Relaxed structures from a DFT study of Ti on Si's site at the Si core of the basal 90° Shockley partial in SiC (P63mc)

They can include metastable forms and reference structures, such as a clean host or a free molecule. Learned potentials proposed many of the starting structures, and made any amorphous part.

The defect in the dipole's cell (C448Si447Ti, charge -1, net moment 1 μB), relaxed in r2SCAN:
896
Lattice="19.5527 -20.1928 -1.5565 17.7566 20.1928 1.5522 0 0 12.3107" pbc="T T T"
Si 8.973 -2.386 -0.185
C 8.888 -5.506 -0.063
C 17.591 -17.961 -0.014
Si 19.378 -17.34 -0.009
C 19.461 -15.447 -0.011
Si 15.947 -14.789 -0.011
Si 21.247 -14.823 -0.012
C 15.974 -12.9 -0.011
C 21.285 -12.921 -0.014
Si 14.207 -12.275 -0.011
Si 19.513 -12.288 -0.012
Si 24.854 -12.306 -0.02
C 14.203 -10.401 -0.012
C 19.518 -10.397 -0.012
C 24.863 -10.396 -0.015
Si 12.427 -9.792 -0.013
Si 17.739 -9.766 -0.011
Si 23.078 -9.758 -0.013
Si 28.431 -9.75 -0.016
C 12.408 -7.918 -0.019
C 17.713 -7.874 -0.011
C 23.062 -7.855 -0.011
C 28.44 -7.821 -0.01
Si 8.881 -7.356 -0.035
Si 14.166 -7.284 -0.012
Si 19.482 -7.242 -0.01
Si 24.843 -7.205 -0.011
Si 30.235 -7.195 -0.02
C 14.123 -5.406 -0.009
C 19.423 -5.354 -0.009
C 24.794 -5.313 -0.008
C 30.267 -5.287 -0.028
Si 10.642 -4.888 -0.019
Si 5.41 -4.814 -0.022
Si 15.867 -4.749 -0.007
Si 21.188 -4.709 -0.01
Si 32.088 -4.677 -0.019
Si 26.573 -4.623 -0.003
C 10.651 -3.056 -0.009
C 5.494 -2.927 -0.019
C 15.766 -2.857 0
C 21.065 -2.815 -0.014
C 26.416 -2.768 -0.036
C 32.216 -2.776 -0.04
Si 13.984 -2.254 0.003
Si 3.795 -2.238 0.01
Si 19.255 -2.2 -0.006
Si 24.61 -2.146 -0.014
Si 30.428 -2.098 -0.033
C 13.781 -0.366 0.027
C 19.047 -0.314 -0.003
C 36.025 -0.301 -0.007
C 4.061 -0.345 0.071
Si 5.936 0.244 0.122
Si 11.989 0.23 0.07
Si 27.21 0.488 0.406
Si 9.406 0.206 1.201
C 8.073 -3.029 1.362
Si 25.092 0.502 1.414
C 8.969 2.097 1.412
C 20.24 -17.978 1.533
C 22.124 -15.465 1.529
C 16.814 -15.428 1.528
Si 18.59 -14.806 1.527
Si 23.923 -14.848 1.521
C 13.327 -12.88 1.529
C 18.625 -12.911 1.527
C 23.955 -12.938 1.52
Si 16.858 -12.28 1.527
Si 22.178 -12.295 1.525
C 11.548 -10.412 1.527
C 16.858 -10.397 1.527
C 22.187 -10.398 1.526
C 27.539 -10.404 1.521
Si 9.771 -9.811 1.524
Si 15.082 -9.777 1.527
Si 20.404 -9.763 1.528
Si 25.76 -9.746 1.524
C 9.762 -7.945 1.511
C 15.057 -7.894 1.526
C 20.381 -7.866 1.529
C 25.759 -7.825 1.528
Si 11.526 -7.327 1.526
Si 16.818 -7.257 1.529
Si 22.157 -7.229 1.528
Si 27.546 -7.156 1.532
C 6.257 -5.458 1.515
C 11.505 -5.465 1.529
C 16.763 -5.372 1.531
C 22.098 -5.338 1.53
C 27.545 -5.219 1.54
Si 8.029 -4.878 1.457
Si 13.237 -4.787 1.529
Si 18.517 -4.727 1.531
Si 23.874 -4.684 1.531
Si 29.411 -4.616 1.527
C 2.896 -2.871 1.541
C 13.163 -2.896 1.541
C 18.4 -2.834 1.534
C 23.743 -2.791 1.532
C 29.648 -2.767 1.511
Si 6.374 -2.358 1.525
Si 11.393 -2.311 1.525
Si 16.602 -2.217 1.541
Si 21.923 -2.183 1.531
Si 33.138 -2.169 1.524
C 21.683 -0.297 1.53
C 33.381 -0.274 1.501
Si 19.89 0.325 1.54
Si 35.175 0.339 1.524
Si 29.97 0.43 1.537
C 14.38 2.179 1.549
C 19.722 2.219 1.542
Si 5.186 2.799 1.543
Si 10.752 2.76 1.514
Si 16.152 2.822 1.545
Si 21.47 2.859 1.541
Si 31.877 2.909 1.545
C 5.252 4.699 1.534
C 10.688 4.663 1.53
C 16.067 4.713 1.542
C 21.396 4.746 1.546
C 31.933 4.792 1.544
Si 7.059 5.312 1.507
Si 12.469 5.319 1.538
Si 17.838 5.355 1.543
C 7.079 7.233 1.526
C 12.443 7.23 1.539
C 17.798 7.25 1.543
C 23.118 7.278 1.548
C 28.426 7.32 1.544
Si 10.654 7.861 1.536
Si 16.013 7.872 1.542
Si 21.342 7.883 1.545
Si 26.651 7.91 1.549
C 10.657 9.778 1.54
C 16.007 9.766 1.543
C 21.329 9.763 1.542
C 26.643 9.773 1.539
Si 14.229 10.407 1.542
Si 19.558 10.395 1.543
Si 24.867 10.379 1.54
C 24.865 12.248 1.535
C 14.253 12.312 1.544
C 19.573 12.286 1.543
Si 16.041 12.932 1.544
Si 21.348 12.897 1.541
C 16.101 14.826 1.546
C 21.392 14.779 1.542
Si 17.896 15.451 1.548
Si 16.269 17.996 1.549
Ti 27.648 -2.163 1.611
C 11.154 -0.42 1.591
C 1.354 -0.316 1.55
C 16.385 -0.331 1.558
Si 3.158 0.303 1.567
Si 14.567 0.285 1.582
C 3.36 2.195 1.55
C 30.116 2.319 1.561
C 24.918 2.366 1.555
Si 26.673 2.973 1.606
C 26.667 4.837 1.576
Si 23.149 5.397 1.552
Si 28.427 5.453 1.55
C 18.017 17.347 1.553
C 6.748 -0.523 1.758
C 28.258 -0.151 1.767
C 8.279 -0.527 2.471
Si 8.808 -2.358 2.905
Si 8.881 -7.343 3.045
C 8.877 -5.482 3.02
Si 10.615 -4.833 3.049
C 24.387 -0.247 3.011
C 30.856 -0.232 3.027
Si 7.944 2.722 2.971
C 7.956 4.645 3.025
C 17.587 -17.961 3.068
Si 19.374 -17.34 3.07
C 19.458 -15.446 3.067
Si 15.954 -14.78 3.067
Si 21.245 -14.821 3.066
C 15.979 -12.895 3.067
C 21.283 -12.921 3.064
Si 14.209 -12.277 3.069
Si 19.512 -12.288 3.066
Si 24.856 -12.307 3.057
C 14.205 -10.404 3.067
C 19.517 -10.397 3.067
C 24.865 -10.397 3.062
Si 12.43 -9.797 3.065
Si 17.738 -9.767 3.067
Si 23.08 -9.757 3.065
Si 28.431 -9.748 3.06
C 12.414 -7.928 3.06
C 17.712 -7.875 3.068
C 23.065 -7.852 3.067
C 28.439 -7.819 3.069
Si 14.169 -7.285 3.063
Si 19.481 -7.243 3.068
Si 24.847 -7.2 3.066
Si 30.234 -7.193 3.072
C 14.127 -5.407 3.064
C 19.421 -5.355 3.071
C 24.803 -5.305 3.069
C 30.266 -5.284 3.082
Si 5.41 -4.819 3.064
Si 15.867 -4.747 3.07
Si 21.186 -4.711 3.07
Si 32.093 -4.684 3.073
Si 26.584 -4.606 3.095
C 5.5 -2.941 3.072
C 10.573 -2.937 3.055
C 15.762 -2.853 3.077
C 21.059 -2.819 3.072
C 32.227 -2.793 3.09
Si 3.79 -2.248 3.08
Si 13.975 -2.248 3.085
Si 19.252 -2.201 3.074
Si 24.629 -2.138 3.068
Si 30.454 -2.099 3.053
C 13.695 -0.365 3.14
C 3.978 -0.349 3.109
C 19.038 -0.316 3.073
C 36.015 -0.299 3.076
Si 5.769 0.241 3.145
Si 0.513 0.322 3.093
Si 17.242 0.311 3.085
Si 22.547 0.353 3.052
Si 32.587 0.368 3.057
C 6.072 2.132 3.066
C 11.661 2.122 3.085
C 17.067 2.205 3.082
C 22.352 2.243 3.083
C 32.728 2.265 3.079
Si 2.493 2.832 3.092
Si 13.452 2.784 3.089
Si 18.824 2.842 3.079
Si 24.075 2.918 3.1
Si 34.497 2.875 3.078
Si 29.289 3.001 3.096
C 13.377 4.683 3.08
C 18.74 4.73 3.081
C 24.031 4.794 3.101
C 29.305 4.856 3.086
Si 9.76 5.284 3.064
Si 15.157 5.337 3.082
Si 20.501 5.37 3.083
Si 25.785 5.437 3.108
Si 31.075 5.438 3.083
C 9.759 7.212 3.074
C 15.122 7.24 3.081
C 20.463 7.26 3.083
C 25.77 7.307 3.092
Si 7.978 7.87 3.068
Si 13.333 7.865 3.08
Si 18.683 7.877 3.081
Si 23.994 7.898 3.086
Si 29.31 7.916 3.083
C 13.332 9.77 3.081
C 18.672 9.764 3.081
C 23.983 9.766 3.08
Si 11.553 10.428 3.079
Si 16.899 10.401 3.081
Si 22.211 10.387 3.081
C 11.569 12.349 3.082
C 16.92 12.298 3.083
C 22.217 12.268 3.08
Si 18.7 12.918 3.083
Si 23.99 12.866 3.073
Si 13.366 12.959 3.081
C 18.757 14.808 3.085
C 13.416 14.858 3.082
Si 20.542 15.427 3.084
Si 15.226 15.472 3.085
C 15.349 17.369 3.087
Si 18.919 17.98 3.094
C 26.417 -2.739 3.199
Si 11.819 0.221 3.187
C 27.538 2.385 3.162
Si 27.91 0.567 3.451
Si 8.341 0.215 4.292
C 8.059 -3.008 4.495
Si 29.99 0.541 4.483
C 8.797 2.083 4.502
C 20.239 -17.977 4.608
C 22.124 -15.463 4.603
C 16.809 -15.433 4.607
Si 18.587 -14.809 4.607
Si 23.922 -14.847 4.596
C 13.323 -12.889 4.608
C 18.624 -12.913 4.606
C 23.955 -12.936 4.596
Si 16.857 -12.281 4.607
Si 22.179 -12.294 4.602
C 11.548 -10.411 4.604
C 16.857 -10.397 4.607
C 22.188 -10.395 4.604
C 27.538 -10.405 4.597
Si 9.771 -9.812 4.599
Si 15.082 -9.775 4.605
Si 20.406 -9.761 4.605
Si 25.759 -9.748 4.601
C 9.763 -7.947 4.584
C 15.056 -7.891 4.604
C 20.384 -7.863 4.607
C 25.756 -7.828 4.606
Si 11.525 -7.325 4.589
Si 16.818 -7.257 4.607
Si 22.161 -7.224 4.606
Si 27.542 -7.169 4.611
C 6.258 -5.464 4.596
C 11.503 -5.459 4.582
C 16.762 -5.372 4.609
C 22.107 -5.331 4.609
C 27.53 -5.245 4.625
Si 8.02 -4.87 4.556
Si 13.243 -4.799 4.603
Si 18.516 -4.727 4.61
Si 23.883 -4.668 4.607
Si 29.334 -4.593 4.597
C 2.899 -2.866 4.621
C 13.177 -2.918 4.612
C 18.398 -2.834 4.613
C 23.748 -2.77 4.618
C 29.336 -2.625 4.585
Si 11.412 -2.364 4.625
Si 6.379 -2.299 4.608
Si 16.603 -2.217 4.617
Si 21.921 -2.178 4.612
Si 33.15 -2.17 4.612
C 1.369 -0.316 4.641
C 16.399 -0.331 4.624
C 21.679 -0.295 4.584
C 33.384 -0.276 4.613
Si 14.592 0.288 4.64
Si 19.885 0.326 4.603
Si 35.173 0.34 4.62
Si 25.118 0.383 4.598
C 3.374 2.19 4.634
C 14.396 2.181 4.623
C 19.716 2.219 4.617
C 24.96 2.284 4.634
C 30.154 2.397 4.627
Si 10.683 2.688 4.598
Si 5.206 2.784 4.627
Si 16.16 2.825 4.621
Si 21.462 2.861 4.618
Si 31.901 2.939 4.619
C 10.655 4.622 4.609
C 5.259 4.689 4.615
C 16.071 4.715 4.619
C 21.393 4.748 4.622
C 31.947 4.813 4.62
Si 7.066 5.299 4.587
Si 12.452 5.3 4.615
Si 17.841 5.356 4.62
Si 23.142 5.41 4.628
Si 28.427 5.446 4.633
C 7.081 7.226 4.603
C 12.435 7.219 4.617
C 17.799 7.251 4.62
C 23.115 7.286 4.625
C 28.426 7.316 4.625
Si 10.652 7.862 4.613
Si 16.014 7.872 4.619
Si 21.34 7.887 4.622
Si 26.651 7.91 4.627
C 10.656 9.779 4.616
C 16.007 9.767 4.62
C 21.327 9.765 4.62
C 26.642 9.772 4.617
Si 14.229 10.409 4.619
Si 19.557 10.395 4.62
Si 24.868 10.381 4.617
C 14.252 12.315 4.62
C 19.572 12.285 4.621
C 24.866 12.252 4.612
Si 16.041 12.933 4.621
Si 21.347 12.896 4.619
C 16.1 14.827 4.624
C 21.391 14.777 4.621
Si 17.895 15.452 4.625
C 18.016 17.35 4.632
Si 16.265 17.997 4.63
Si 27.337 -2.063 4.667
C 6.597 -0.402 4.687
Si 3.186 0.299 4.667
Si 26.673 2.972 4.679
C 26.663 4.835 4.654
C 11.023 -0.534 4.836
C 26.893 -0.223 4.795
C 9.482 -0.554 5.513
Si 8.973 -2.386 5.97
C 17.588 -17.963 6.142
Si 19.376 -17.341 6.147
C 19.46 -15.448 6.145
Si 15.941 -14.795 6.145
Si 21.247 -14.823 6.144
C 15.971 -12.904 6.144
C 21.284 -12.921 6.142
Si 14.205 -12.276 6.144
Si 19.512 -12.288 6.144
Si 24.854 -12.306 6.134
C 14.202 -10.402 6.143
C 19.518 -10.396 6.144
C 24.864 -10.396 6.14
Si 12.427 -9.792 6.142
Si 17.74 -9.766 6.144
Si 23.082 -9.753 6.142
Si 28.432 -9.754 6.137
C 12.407 -7.918 6.137
C 17.713 -7.874 6.145
C 23.07 -7.844 6.145
C 28.441 -7.829 6.143
Si 8.881 -7.356 6.12
Si 14.166 -7.284 6.143
Si 19.483 -7.242 6.146
Si 24.854 -7.193 6.144
Si 30.233 -7.198 6.134
C 8.888 -5.506 6.092
C 14.123 -5.406 6.146
C 19.423 -5.353 6.148
C 24.82 -5.282 6.149
C 30.26 -5.283 6.129
Si 10.642 -4.888 6.136
Si 5.41 -4.814 6.133
Si 15.867 -4.749 6.149
Si 21.188 -4.707 6.147
Si 32.082 -4.684 6.14
C 10.651 -3.056 6.146
C 5.495 -2.927 6.136
C 32.171 -2.78 6.135
Si 30.374 -2.105 6.116
C 24.229 -0.261 6.105
C 30.661 -0.215 6.088
Si 22.486 0.347 6.13
Si 32.509 0.371 6.128
C 11.688 2.123 6.141
Si 7.955 2.726 6.09
C 7.96 4.648 6.124
Si 9.76 5.287 6.143
Si 7.978 7.87 6.144
Si 26.615 -4.61 6.182
C 15.764 -2.857 6.155
C 21.058 -2.813 6.151
Si 13.983 -2.254 6.158
Si 3.796 -2.238 6.165
Si 19.25 -2.2 6.153
Si 24.625 -2.119 6.166
C 13.78 -0.365 6.182
C 4.062 -0.345 6.226
C 19.046 -0.313 6.155
C 36.026 -0.302 6.152
Si 11.989 0.23 6.226
Si 0.509 0.323 6.168
Si 17.236 0.311 6.167
C 6.103 2.142 6.183
C 17.065 2.204 6.163
C 22.344 2.244 6.153
C 32.708 2.259 6.158
C 27.518 2.354 6.232
Si 2.49 2.835 6.167
Si 13.464 2.796 6.152
Si 18.824 2.839 6.159
Si 24.068 2.928 6.156
Si 29.273 2.945 6.177
Si 34.488 2.868 6.159
C 13.382 4.69 6.155
C 18.74 4.728 6.16
C 24.028 4.799 6.161
C 29.296 4.821 6.171
Si 15.16 5.34 6.156
Si 20.502 5.37 6.161
Si 25.783 5.439 6.184
Si 31.065 5.424 6.161
C 9.759 7.215 6.15
C 15.123 7.242 6.157
C 20.463 7.26 6.161
C 25.769 7.308 6.169
Si 13.334 7.864 6.154
Si 18.683 7.877 6.16
Si 23.994 7.898 6.164
Si 29.31 7.918 6.161
C 13.334 9.768 6.156
C 18.672 9.764 6.159
C 23.983 9.767 6.157
Si 11.555 10.421 6.156
Si 16.899 10.4 6.159
Si 22.211 10.387 6.158
C 11.575 12.336 6.16
C 16.92 12.298 6.16
C 22.217 12.267 6.157
Si 18.701 12.918 6.16
Si 23.991 12.863 6.152
Si 13.369 12.954 6.161
C 18.757 14.809 6.163
C 13.423 14.851 6.165
Si 20.542 15.429 6.162
Si 15.23 15.469 6.165
C 15.356 17.366 6.173
Si 18.921 17.98 6.175
C 26.557 -2.677 6.259
Si 5.936 0.244 6.277
Si 27.173 0.534 6.525
Si 9.405 0.206 7.356
C 8.073 -3.029 7.518
Si 8.029 -4.878 7.612
Si 25.08 0.528 7.562
C 8.969 2.097 7.568
C 20.24 -17.979 7.688
C 22.124 -15.465 7.684
C 16.811 -15.431 7.683
Si 18.587 -14.808 7.682
Si 23.923 -14.849 7.676
C 13.326 -12.883 7.684
C 18.624 -12.912 7.682
C 23.955 -12.938 7.675
Si 16.856 -12.282 7.682
Si 22.179 -12.294 7.68
C 11.547 -10.412 7.682
C 16.857 -10.398 7.682
C 22.189 -10.394 7.681
C 27.539 -10.406 7.675
Si 9.771 -9.811 7.68
Si 15.081 -9.777 7.682
Si 20.406 -9.761 7.683
Si 25.759 -9.75 7.678
C 9.762 -7.945 7.667
C 15.057 -7.894 7.681
C 20.385 -7.863 7.684
C 25.759 -7.829 7.682
Si 11.526 -7.327 7.681
Si 16.818 -7.257 7.684
Si 22.162 -7.224 7.684
Si 27.547 -7.182 7.686
C 6.257 -5.458 7.67
C 11.505 -5.465 7.684
C 16.762 -5.372 7.687
C 22.108 -5.331 7.686
C 27.553 -5.266 7.697
Si 13.237 -4.787 7.684
Si 18.515 -4.727 7.687
Si 23.884 -4.674 7.687
Si 29.383 -4.651 7.683
C 2.898 -2.872 7.696
C 13.162 -2.896 7.696
C 18.394 -2.834 7.69
C 23.759 -2.782 7.69
C 29.456 -2.755 7.683
Si 6.375 -2.359 7.681
Si 11.393 -2.311 7.681
Si 16.599 -2.217 7.697
Si 21.924 -2.178 7.688
Si 33.122 -2.172 7.68
C 11.153 -0.42 7.747
C 1.356 -0.316 7.706
C 16.384 -0.331 7.714
C 21.686 -0.294 7.687
C 33.374 -0.279 7.658
Si 3.159 0.303 7.722
Si 14.566 0.286 7.738
Si 19.889 0.326 7.696
Si 35.171 0.337 7.68
Si 29.933 0.393 7.683
C 3.36 2.195 7.706
C 14.38 2.179 7.705
C 19.723 2.22 7.698
C 30.089 2.289 7.716
C 24.913 2.382 7.709
Si 5.186 2.799 7.699
Si 10.752 2.76 7.67
Si 16.152 2.822 7.701
Si 21.47 2.861 7.697
Si 31.862 2.893 7.7
C 5.252 4.699 7.69
C 10.688 4.662 7.685
C 16.067 4.713 7.697
C 21.396 4.747 7.702
C 26.666 4.843 7.732
C 31.924 4.781 7.699
Si 7.059 5.312 7.662
Si 12.47 5.319 7.694
Si 17.838 5.355 7.698
Si 23.148 5.399 7.708
Si 28.427 5.455 7.706
C 7.079 7.233 7.68
C 12.444 7.229 7.695
C 17.798 7.25 7.698
C 23.118 7.279 7.704
C 28.426 7.321 7.699
Si 10.655 7.859 7.691
Si 16.013 7.871 7.697
Si 21.342 7.884 7.7
Si 26.65 7.912 7.705
C 10.658 9.776 7.695
C 16.007 9.765 7.698
C 21.329 9.763 7.698
C 26.643 9.774 7.694
Si 14.229 10.406 7.697
Si 19.558 10.395 7.698
Si 24.867 10.379 7.696
C 24.865 12.248 7.69
C 14.253 12.311 7.699
C 19.573 12.286 7.698
Si 16.041 12.931 7.7
Si 21.348 12.897 7.697
C 16.102 14.824 7.703
C 21.392 14.779 7.697
Si 17.896 15.45 7.704
C 18.017 17.346 7.711
Si 16.269 17.996 7.708
Si 27.656 -2.09 7.76
Si 26.667 2.984 7.763
C 6.748 -0.523 7.913
C 28.162 -0.237 7.893
C 8.279 -0.527 8.626
Si 8.808 -2.358 9.061
Si 7.944 2.722 9.126
C 17.586 -17.961 9.22
Si 19.374 -17.34 9.224
C 19.458 -15.447 9.222
Si 15.953 -14.781 9.223
Si 21.245 -14.821 9.22
C 15.978 -12.896 9.223
C 21.283 -12.92 9.218
Si 14.208 -12.278 9.224
Si 19.511 -12.288 9.221
Si 24.856 -12.308 9.212
C 14.205 -10.405 9.222
C 19.517 -10.396 9.221
C 24.865 -10.398 9.217
Si 12.43 -9.797 9.22
Si 17.739 -9.767 9.221
Si 23.082 -9.755 9.22
Si 28.432 -9.755 9.217
C 12.414 -7.928 9.215
C 17.712 -7.875 9.222
C 23.07 -7.846 9.222
C 28.442 -7.831 9.225
Si 8.881 -7.343 9.201
Si 14.168 -7.285 9.218
Si 19.481 -7.243 9.223
Si 24.855 -7.196 9.223
Si 30.234 -7.199 9.228
C 8.877 -5.482 9.175
C 14.126 -5.407 9.219
C 19.421 -5.355 9.224
C 24.823 -5.288 9.222
C 30.263 -5.285 9.236
Si 5.411 -4.82 9.22
Si 10.615 -4.833 9.204
Si 15.866 -4.747 9.226
Si 21.186 -4.71 9.223
Si 32.089 -4.692 9.227
Si 26.618 -4.617 9.226
C 5.501 -2.941 9.228
C 10.573 -2.937 9.211
C 15.761 -2.853 9.233
C 21.054 -2.818 9.22
C 32.191 -2.798 9.23
C 26.566 -2.687 9.215
Si 3.791 -2.248 9.235
Si 13.973 -2.248 9.241
Si 19.248 -2.201 9.227
Si 24.669 -2.126 9.2
Si 30.411 -2.111 9.228
C 19.038 -0.316 9.228
C 36.016 -0.3 9.229
C 24.407 -0.24 9.161
C 30.829 -0.247 9.174
Si 0.513 0.322 9.248
Si 17.242 0.311 9.241
Si 22.554 0.355 9.207
Si 32.572 0.361 9.208
C 6.073 2.132 9.222
C 11.661 2.122 9.241
C 17.068 2.205 9.237
C 22.354 2.243 9.238
C 32.718 2.258 9.233
Si 2.493 2.832 9.247
Si 13.452 2.784 9.244
Si 18.825 2.842 9.235
Si 34.491 2.871 9.232
C 7.956 4.645 9.18
C 13.377 4.683 9.235
C 18.74 4.729 9.236
C 29.302 4.85 9.24
Si 9.76 5.283 9.219
Si 15.157 5.337 9.237
Si 20.502 5.37 9.239
Si 31.071 5.435 9.239
C 9.759 7.211 9.229
C 15.122 7.24 9.236
C 20.463 7.26 9.238
C 25.769 7.307 9.248
Si 7.978 7.868 9.223
Si 13.333 7.864 9.236
Si 18.684 7.877 9.237
Si 23.994 7.898 9.242
Si 29.31 7.916 9.239
C 13.332 9.769 9.236
C 18.673 9.764 9.237
C 23.983 9.767 9.236
Si 11.553 10.425 9.234
Si 16.899 10.4 9.237
Si 22.211 10.387 9.236
C 11.569 12.347 9.237
C 16.921 12.297 9.238
C 22.217 12.268 9.235
Si 18.701 12.917 9.238
Si 23.99 12.866 9.229
Si 13.367 12.956 9.236
C 18.759 14.807 9.24
C 13.415 14.854 9.237
Si 20.543 15.426 9.239
Si 15.225 15.469 9.24
C 15.338 17.368 9.242
Si 18.922 17.979 9.249
C 13.694 -0.365 9.295
C 3.979 -0.35 9.265
Si 5.77 0.241 9.301
Si 11.818 0.221 9.342
C 27.532 2.372 9.309
Si 24.074 2.922 9.26
Si 29.281 2.995 9.252
C 24.031 4.797 9.258
Si 25.784 5.438 9.266
Si 27.883 0.555 9.608
Si 8.341 0.215 10.448
Si 29.983 0.54 10.637
C 9.763 -7.947 10.739
Si 11.525 -7.325 10.745
C 11.503 -5.459 10.737
Si 8.02 -4.87 10.711
C 8.059 -3.008 10.651
C 23.756 -2.774 10.734
Si 21.926 -2.179 10.75
C 21.685 -0.296 10.736
C 8.797 2.083 10.657
Si 7.066 5.298 10.742
C 20.239 -17.977 10.762
C 22.124 -15.463 10.758
C 16.812 -15.431 10.761
Si 18.588 -14.808 10.762
Si 23.922 -14.847 10.751
C 13.323 -12.888 10.763
C 18.625 -12.912 10.76
C 23.955 -12.937 10.751
Si 16.858 -12.28 10.761
Si 22.179 -12.295 10.756
C 11.548 -10.412 10.759
C 16.858 -10.397 10.761
C 22.188 -10.397 10.758
C 27.538 -10.405 10.754
Si 9.772 -9.812 10.754
Si 15.082 -9.775 10.76
Si 20.405 -9.762 10.76
Si 25.758 -9.75 10.756
C 15.056 -7.891 10.759
C 20.383 -7.863 10.761
C 25.756 -7.831 10.761
Si 16.818 -7.257 10.761
Si 22.161 -7.226 10.762
Si 27.542 -7.174 10.762
C 6.258 -5.464 10.752
C 16.762 -5.372 10.764
C 22.106 -5.332 10.76
C 27.531 -5.255 10.769
Si 13.243 -4.799 10.759
Si 18.516 -4.727 10.764
Si 23.883 -4.672 10.758
Si 29.336 -4.598 10.766
C 2.899 -2.866 10.775
C 13.177 -2.918 10.768
C 18.398 -2.835 10.767
C 29.342 -2.629 10.768
Si 11.412 -2.364 10.781
Si 6.379 -2.299 10.763
Si 16.603 -2.218 10.772
Si 33.154 -2.171 10.754
Si 27.336 -2.079 10.832
C 6.597 -0.402 10.842
C 1.37 -0.316 10.795
C 16.399 -0.331 10.779
C 33.381 -0.277 10.759
Si 3.186 0.299 10.821
Si 14.592 0.288 10.795
Si 19.888 0.325 10.758
Si 35.172 0.34 10.77
Si 25.126 0.379 10.764
C 3.374 2.189 10.789
C 14.395 2.181 10.778
C 19.718 2.219 10.773
C 24.96 2.28 10.79
C 30.148 2.394 10.779
Si 10.683 2.687 10.753
Si 5.206 2.784 10.782
Si 16.16 2.825 10.776
Si 21.464 2.86 10.775
Si 31.897 2.937 10.775
Si 26.675 2.961 10.84
C 10.655 4.622 10.765
C 5.259 4.689 10.77
C 16.071 4.715 10.775
C 21.393 4.747 10.778
C 26.664 4.828 10.807
C 31.945 4.811 10.775
Si 12.453 5.299 10.771
Si 17.841 5.356 10.775
Si 23.143 5.409 10.786
Si 28.427 5.443 10.789
C 7.081 7.225 10.758
C 12.436 7.218 10.772
C 17.799 7.251 10.776
C 23.115 7.286 10.781
C 28.426 7.314 10.78
Si 10.653 7.86 10.768
Si 16.014 7.872 10.775
Si 21.34 7.886 10.778
Si 26.651 7.909 10.783
C 10.658 9.775 10.772
C 16.008 9.766 10.775
C 21.327 9.764 10.775
C 26.642 9.771 10.772
Si 14.23 10.408 10.774
Si 19.557 10.395 10.776
Si 24.868 10.381 10.773
C 14.253 12.313 10.775
C 19.572 12.285 10.776
C 24.866 12.252 10.767
Si 16.042 12.932 10.776
Si 21.347 12.896 10.775
C 16.102 14.825 10.777
C 21.391 14.777 10.776
Si 17.896 15.451 10.779
C 18.017 17.349 10.784
Si 16.267 17.996 10.78
C 11.023 -0.534 10.991
C 26.898 -0.238 10.96
C 9.482 -0.554 11.668
C 30.677 -0.201 12.238
Si 7.955 2.726 12.245
C 24.234 -0.273 12.26
Si 0.508 0.324 12.322
Si 17.237 0.31 12.321
Si 22.492 0.342 12.287
Si 32.515 0.376 12.279
C 6.103 2.142 12.338
C 11.688 2.123 12.296
C 17.065 2.204 12.318
C 22.346 2.24 12.309
C 32.715 2.264 12.311
Si 2.491 2.835 12.322
Si 13.464 2.796 12.308
Si 18.824 2.839 12.315
Si 24.072 2.92 12.316
Si 29.272 2.942 12.337
Si 34.492 2.871 12.313
C 7.96 4.648 12.28
C 13.382 4.69 12.31
C 18.74 4.728 12.315
C 24.03 4.795 12.318
C 29.296 4.82 12.325
Si 9.76 5.287 12.299
Si 15.16 5.34 12.312
Si 20.502 5.369 12.317
Si 25.785 5.433 12.34
Si 31.066 5.425 12.317
C 9.759 7.214 12.306
C 15.124 7.241 12.313
C 20.463 7.259 12.316
C 25.769 7.304 12.324
Si 7.979 7.869 12.301
Si 13.334 7.863 12.31
Si 18.683 7.877 12.315
Si 23.995 7.897 12.319
Si 29.31 7.917 12.316
C 13.334 9.768 12.312
C 18.672 9.764 12.315
C 23.983 9.766 12.313
Si 11.555 10.42 12.312
Si 16.899 10.4 12.314
Si 22.211 10.387 12.314
C 11.575 12.335 12.315
C 16.92 12.298 12.316
C 22.217 12.267 12.313
Si 18.701 12.918 12.315
Si 23.991 12.863 12.308
Si 13.37 12.953 12.316
C 13.424 14.85 12.317
C 18.757 14.809 12.318
Si 20.542 15.429 12.317
Si 15.231 15.469 12.317
C 15.359 17.366 12.315
Si 18.921 17.98 12.328
C 27.519 2.338 12.386
